Relaxed structures: Im-3m Mo(110) on R-3m RbNdO2(10-14)

12 cells of Mo(110) on 3 of RbNdO2(10-14), with [1-15] along [3-2-1-1]; the film is strained by +4.7% and −4.1% in the plane and +0.2% along its normal. The learned potential PET-MAD placed the film on the substrate, for up to three pairs of terminations. DFT then relaxed up to 6 Å on each side of the interface, with the rest of the substrate held and the rest of the film rigid, and the same atoms of each slab alone.

The interface (Mo72Nd21O42Rb21), relaxed in r2SCAN+rVV10:
156
Lattice="3.6339 7.7528 0 -7.2678 7.7528 0 0 0 44.8" pbc="T T F"
Rb -3.629 5.157 7.162
Rb 0.005 5.157 7.162
Rb -3.629 12.909 7.162
O -5.453 7.481 7.389
O -1.819 7.481 7.389
O 1.815 7.481 7.389
Nd -0.003 1.206 7.512
Nd -3.636 8.959 7.512
Nd -0.002 8.959 7.512
O -1.818 2.878 7.705
O -5.452 10.631 7.705
O -1.818 10.631 7.705
O 0.001 1.465 9.861
O -3.633 9.218 9.861
O 0.001 9.218 9.861
Nd -1.82 3.103 10.09
Rb -5.447 6.902 10.144
Rb -1.813 6.902 10.144
Rb 1.821 6.902 10.144
Nd -5.454 10.856 10.09
Nd -1.82 10.856 10.09
O -3.634 4.665 10.371
O 0 4.665 10.371
O -3.634 12.418 10.371
O -1.817 3.244 12.612
O -5.451 10.997 12.612
O -1.817 10.997 12.612
Rb 0 0.94 12.848
Nd -3.634 4.816 12.848
Nd 0 4.816 12.848
Rb -3.634 8.693 12.848
Rb 0 8.693 12.848
Nd -3.634 12.569 12.848
O -5.451 6.388 13.083
O -1.817 6.388 13.083
O 1.817 6.388 13.083
O -3.634 4.948 15.258
O 0 4.948 15.258
O -3.634 12.701 15.258
Rb -1.817 2.643 15.494
Nd -5.451 6.519 15.494
Nd -1.817 6.519 15.494
Nd 1.817 6.52 15.494
Rb -5.451 10.396 15.494
Rb -1.817 10.396 15.494
O 0 0.338 15.73
O -3.634 8.091 15.73
O 0 8.091 15.73
O -5.451 6.651 17.904
O -1.817 6.651 17.904
O 1.817 6.651 17.904
Nd 0 0.47 18.14
Rb -3.634 4.346 18.14
Rb 0 4.346 18.14
Nd -3.634 8.223 18.14
Nd 0 8.223 18.14
Rb -3.634 12.099 18.14
O -1.817 2.042 18.376
O -5.451 9.794 18.376
O -1.817 9.794 18.376
O -3.615 8.381 20.55
O -0.009 0.618 20.558
O 0.001 8.381 20.556
Nd -1.817 2.213 20.814
Rb 1.807 6.079 20.777
Nd -5.449 9.942 20.787
Nd -1.807 9.973 20.776
Rb -5.446 6.085 20.896
Rb -1.812 6.052 20.857
O -3.642 11.577 21.123
O 0.014 3.785 21.206
O 0.017 11.57 21.153
O -1.852 2.222 23.147
O -5.385 9.952 23.091
O -1.821 10.045 23.094
Rb -0.081 7.717 23.448
Rb -3.619 7.697 23.48
Rb 3.54 7.662 23.515
Nd -3.614 11.407 23.55
Nd 0.01 11.436 23.64
Nd 0.047 3.545 23.672
O -1.903 13.176 24.088
O -1.699 5.133 24.185
O 1.845 5.105 24.654
Mo -2.035 13.319 26.059
Mo -1.545 5.121 26.172
Mo 0.88 6.237 26.482
Mo 1.558 9.545 26.535
Mo -4.44 12.226 26.498
Mo -5.113 9.026 26.569
Mo -2.693 10.245 26.614
Mo 0.189 3.059 26.737
Mo -3.288 7.114 26.713
Mo 3.482 7.703 26.715
Mo -0.859 8.252 26.677
Mo -0.307 11.42 26.74
Mo 0.622 4.81 28.71
Mo -3.597 5.415 28.716
Mo 1.268 7.978 28.748
Mo -4.816 10.567 28.744
Mo -4.161 13.756 28.689
Mo 0.03 1.503 28.779
Mo -1.787 3.465 28.796
Mo -1.156 6.692 28.768
Mo -5.408 7.322 28.788
Mo -3.012 8.636 28.774
Mo -0.548 9.886 28.789
Mo -2.396 11.839 28.773
Mo 0.35 3.142 30.99
Mo -1.48 5.077 30.972
Mo 0.97 6.363 30.964
Mo -3.292 7.005 30.991
Mo 3.365 7.647 30.995
Mo -0.874 8.294 30.989
Mo -5.12 8.944 30.998
Mo 1.562 9.602 31.003
Mo -2.684 10.247 30.991
Mo -0.266 11.536 30.988
Mo -4.52 12.179 30.967
Mo -2.079 13.467 30.972
Mo 0.04 1.523 33.232
Mo -1.777 3.462 33.232
Mo 0.646 4.754 33.232
Mo -3.594 5.4 33.232
Mo -1.171 6.692 33.232
Mo -5.411 7.338 33.232
Mo 1.251 7.984 33.232
Mo -2.988 8.63 33.232
Mo -0.565 9.922 33.232
Mo -4.805 10.568 33.232
Mo -2.382 11.86 33.232
Mo -4.199 13.799 33.232
Mo 0.343 3.136 35.453
Mo -1.474 5.074 35.453
Mo 0.949 6.366 35.453
Mo -3.291 7.012 35.453
Mo 3.371 7.659 35.453
Mo -0.868 8.305 35.453
Mo -5.108 8.951 35.453
Mo 1.554 9.597 35.453
Mo -2.685 10.243 35.453
Mo -0.263 11.535 35.453
Mo -4.502 12.181 35.453
Mo -2.08 13.473 35.453
Mo 0.037 1.525 37.594
Mo -1.78 3.463 37.594
Mo 0.643 4.755 37.594
Mo -3.596 5.401 37.594
Mo -1.174 6.693 37.594
Mo -5.413 7.339 37.594
Mo 1.249 7.985 37.594
Mo -2.991 8.631 37.594
Mo -0.568 9.923 37.594
Mo -4.808 10.569 37.594
Mo -2.385 11.862 37.594
Mo -4.202 13.8 37.594

The strained slab of Im-3m Mo(110) alone (Mo72), relaxed in r2SCAN+rVV10:
72
Lattice="3.6339 7.7528 0 -7.2678 7.7528 0 0 0 24" pbc="T T F"
Mo 0.354 3.209 6.481
Mo -1.463 5.147 6.481
Mo 0.96 6.439 6.481
Mo -3.28 7.085 6.481
Mo 3.382 7.731 6.481
Mo -0.857 8.377 6.481
Mo -5.097 9.023 6.481
Mo 1.565 9.669 6.481
Mo -2.674 10.316 6.481
Mo -0.251 11.608 6.481
Mo -4.491 12.254 6.481
Mo -2.068 13.546 6.481
Mo 0.051 1.594 8.633
Mo -1.766 3.532 8.633
Mo 0.657 4.824 8.633
Mo -3.582 5.47 8.633
Mo -1.16 6.763 8.633
Mo -5.399 7.409 8.633
Mo 1.263 8.055 8.633
Mo -2.977 8.701 8.633
Mo -0.554 9.993 8.633
Mo -4.794 10.639 8.633
Mo -2.371 11.931 8.633
Mo -4.188 13.869 8.633
Mo 0.354 3.209 10.858
Mo -1.463 5.147 10.858
Mo 0.96 6.439 10.858
Mo -3.28 7.085 10.858
Mo 3.382 7.731 10.858
Mo -0.857 8.377 10.858
Mo -5.097 9.023 10.858
Mo 1.565 9.67 10.858
Mo -2.674 10.316 10.858
Mo -0.252 11.608 10.858
Mo -4.491 12.254 10.858
Mo -2.069 13.546 10.858
Mo 0.051 1.594 13.11
Mo -1.766 3.532 13.11
Mo 0.657 4.824 13.11
Mo -3.582 5.47 13.11
Mo -1.16 6.763 13.11
Mo -5.399 7.409 13.11
Mo 1.263 8.055 13.11
Mo -2.977 8.701 13.11
Mo -0.554 9.993 13.11
Mo -4.794 10.639 13.11
Mo -2.371 11.931 13.11
Mo -4.188 13.869 13.11
Mo 0.354 3.207 15.332
Mo -1.463 5.145 15.332
Mo 0.96 6.437 15.332
Mo -3.28 7.083 15.332
Mo 3.382 7.729 15.332
Mo -0.857 8.375 15.332
Mo -5.097 9.021 15.332
Mo 1.565 9.667 15.332
Mo -2.674 10.313 15.332
Mo -0.251 11.606 15.332
Mo -4.491 12.252 15.332
Mo -2.068 13.544 15.332
Mo 0.049 1.595 17.473
Mo -1.768 3.533 17.473
Mo 0.654 4.826 17.473
Mo -3.585 5.472 17.473
Mo -1.163 6.764 17.473
Mo -5.402 7.41 17.473
Mo 1.26 8.056 17.473
Mo -2.98 8.702 17.473
Mo -0.557 9.994 17.473
Mo -4.797 10.64 17.473
Mo -2.374 11.932 17.473
Mo -4.191 13.871 17.473
